Relaxed point defects in VTa3N4 (P-6m2)

Each is one defect in a periodic cell, named by the atoms that it adds and removes. Nearby atoms may have rearranged, and its site needn't be the most stable one. Unless it was free, the lattice is the bulk crystal's, which may come from another functional.

Cu in place of one Ta atom (CuN36Ta26V9, net moment 1.7 μB), relaxed in r2SCAN:
72
Lattice="8.6785 5.0106 0 -8.6785 5.0106 0 2.8928 5.0106 8.5026" pbc="T T T"
Ta -4.344 2.519 0.006
Ta -1.396 2.467 0.002
Cu 1.39 2.538 0
Ta -5.777 5.024 0.002
V -2.874 5 0
V 2.886 5.046 0.001
Ta 5.774 4.994 0
Ta 1.455 7.534 0
N -4.314 4.186 1.415
N -1.44 4.171 1.402
N 4.312 4.176 1.407
N -5.717 6.641 1.448
N -2.891 6.653 1.405
N -0.004 6.68 1.406
N 2.898 6.68 1.424
N 5.782 6.685 1.414
N -1.443 9.184 1.415
N 1.432 9.209 1.408
N -0.07 1.576 1.468
N 1.494 4.283 1.467
Ta 1.435 2.512 2.745
V -2.887 5.006 2.84
Ta 0.004 5.005 2.831
V 2.881 5.022 2.836
Ta 5.774 4.997 2.839
Ta -4.327 7.513 2.831
Ta -1.458 7.521 2.832
Ta 1.456 7.532 2.839
Ta 7.237 7.515 2.835
V -0.015 10.026 2.831
Ta 2.903 10.011 2.836
Ta 4.328 7.523 2.857
N 1.461 4.179 4.232
N -5.795 6.689 4.231
N -1.428 9.2 4.25
N 1.425 9.201 4.25
N 0.006 11.674 4.231
N 4.312 4.191 4.251
N -2.895 6.658 4.253
N -0.002 6.682 4.251
N 2.897 6.666 4.27
N 5.774 6.685 4.272
N 4.357 9.189 4.272
N 7.209 9.197 4.253
Ta 1.434 12.532 5.646
Ta -0.009 4.994 5.664
V 2.877 5.015 5.667
Ta -4.333 7.533 5.664
Ta -1.457 7.523 5.671
Ta 1.453 7.515 5.672
Ta 7.246 7.512 5.667
Ta -2.884 10.012 5.671
V 0.007 10.019 5.663
Ta 2.896 10.018 5.667
V 5.774 10.032 5.672
Ta 4.328 7.523 5.758
N 2.824 6.586 7.036
N 4.386 9.294 7.035
N 5.855 6.641 7.055
N -0.001 6.684 7.096
N -4.354 9.209 7.096
N -1.422 9.198 7.097
N 1.453 9.183 7.1
N 7.205 9.186 7.094
N 10.128 9.182 7.079
N 0.003 11.665 7.088
N 2.887 11.692 7.089
N 5.789 11.689 7.087
Ta 2.951 9.997 8.501
V 11.537 10.009 8.501
Ta -1.453 12.512 8.501
Ta 1.432 12.523 8.496

Cu in place of one V atom (CuN36Ta27V8), relaxed in r2SCAN:
72
Lattice="8.6785 5.0106 0 -8.6785 5.0106 0 2.8928 5.0106 8.5026" pbc="T T T"
Cu 0.004 0.002 0.001
Ta -4.338 2.508 0.001
Ta -1.419 2.519 0.001
Ta 1.425 2.518 0.001
Ta 4.345 2.508 0.001
Ta -5.785 4.986 0.001
V -2.889 5.013 0
Ta 0.004 5.01 0.001
V 2.897 5.013 0.003
Ta 5.792 4.985 0.002
Ta -1.465 7.534 0.001
Ta 1.472 7.533 0.001
N -4.305 4.191 1.413
N -1.47 4.198 1.413
N 1.477 4.198 1.415
N 4.311 4.191 1.415
N -2.893 6.649 1.413
N 2.901 6.649 1.415
N -5.79 6.678 1.413
N 0.003 6.692 1.413
N 5.798 6.678 1.413
N 0.003 1.741 1.472
N -1.502 9.154 1.473
N 1.509 9.154 1.472
Ta 1.437 2.523 2.838
V -2.89 5.013 2.832
Ta 0.004 5.008 2.837
V 2.896 5.012 2.841
Ta 5.782 4.994 2.839
Ta -4.332 7.52 2.837
Ta -1.462 7.521 2.838
Ta 1.469 7.521 2.838
Ta 4.338 7.52 2.837
Ta 7.248 7.533 2.838
V 0.003 10.023 2.798
Ta 2.903 10.005 2.837
N -1.42 9.199 4.247
N 1.429 9.202 4.247
N 0.001 11.668 4.247
N -1.465 4.19 4.253
N 1.471 4.192 4.258
N 4.32 4.188 4.258
N -5.784 6.683 4.252
N -2.889 6.658 4.252
N 0.005 6.683 4.253
N 2.898 6.658 4.258
N 5.789 6.681 4.253
N 4.364 9.2 4.252
Ta -0.004 4.994 5.667
V 2.896 5.013 5.707
Ta -4.317 7.521 5.667
Ta -1.447 7.52 5.668
Ta 1.462 7.533 5.667
Ta 4.33 7.533 5.667
Ta 7.24 7.52 5.668
Ta -2.882 10.005 5.667
V 0.003 10.023 5.665
Ta 2.896 10.018 5.668
V 5.789 10.023 5.673
Ta 1.43 12.531 5.667
N 2.896 6.751 7.032
N -4.276 9.154 7.032
N 10.069 9.154 7.032
N 0.012 6.678 7.093
N 5.781 6.678 7.092
N -1.411 9.201 7.09
N 1.423 9.209 7.09
N 4.37 9.208 7.092
N 7.205 9.201 7.092
N -0.001 11.659 7.09
N 2.897 11.703 7.093
N 5.793 11.66 7.092

Cu in place of one N atom (CuN35Ta27V9, net moment 2.1 μB), relaxed in r2SCAN:
72
Lattice="8.6785 5.0106 0 -8.6785 5.0106 0 2.8928 5.0106 8.5026" pbc="T T T"
Ta -4.326 2.519 0.002
Ta 1.444 2.506 0.002
Ta 4.34 2.523 0.004
V 2.918 5.014 0.009
Ta 5.796 4.993 0.006
Ta -1.451 7.498 0.003
Ta 1.466 7.517 0.002
N 0.005 1.617 1.415
N -4.333 4.213 1.415
N 1.495 4.197 1.419
N 4.327 4.195 1.42
Cu -1.735 4.342 1.417
N -5.793 6.685 1.417
N -2.923 6.657 1.419
N 0.025 6.66 1.417
N 2.915 6.664 1.417
N 5.816 6.669 1.417
N -1.421 9.175 1.417
N 1.423 9.187 1.414
Ta 1.444 2.507 2.832
V 2.918 5.013 2.836
Ta 5.794 4.993 2.832
Ta -4.339 7.535 2.837
Ta -1.451 7.497 2.832
Ta 1.467 7.515 2.828
Ta 4.353 7.529 2.831
V 0.009 9.998 2.825
Ta 2.878 10.012 2.83
Ta 0.07 4.991 2.886
Ta 7.283 7.466 2.882
V -3.036 5.095 3.043
N 2.906 6.655 4.242
N -1.425 9.187 4.239
N 1.425 9.19 4.238
N 1.498 4.184 4.27
N 4.323 4.191 4.253
N -2.899 6.69 4.293
N 0.007 6.68 4.259
N 5.788 6.674 4.26
N 4.33 9.184 4.286
N 7.223 9.195 4.312
N 0.017 11.648 4.261
N 2.889 11.695 4.258
V 0.004 10.014 5.633
Ta 0.004 4.995 5.684
V 2.903 5.005 5.668
Ta -4.329 7.526 5.676
Ta -1.454 7.52 5.668
Ta 1.462 7.52 5.653
Ta 4.332 7.514 5.668
Ta 7.242 7.53 5.676
Ta -2.897 10.007 5.66
Ta 2.886 10.005 5.661
V 5.794 10.021 5.704
Ta 1.445 12.534 5.669
N -1.458 9.186 7.044
N 1.434 9.189 7.025
N 2.911 6.632 7.066
N 0.004 6.675 7.077
N 5.78 6.682 7.078
N -4.361 9.193 7.084
N 4.386 9.193 7.076
N 7.218 9.203 7.099
N 10.154 9.187 7.095
N -0.003 11.7 7.05
N 2.899 11.693 7.077
N 5.796 11.672 7.098
V -0.144 10.103 8.294
Ta 1.498 7.464 8.451
Ta -2.909 10.011 8.499
Ta 2.962 10.002 8.455
V 2.903 15.008 8.501
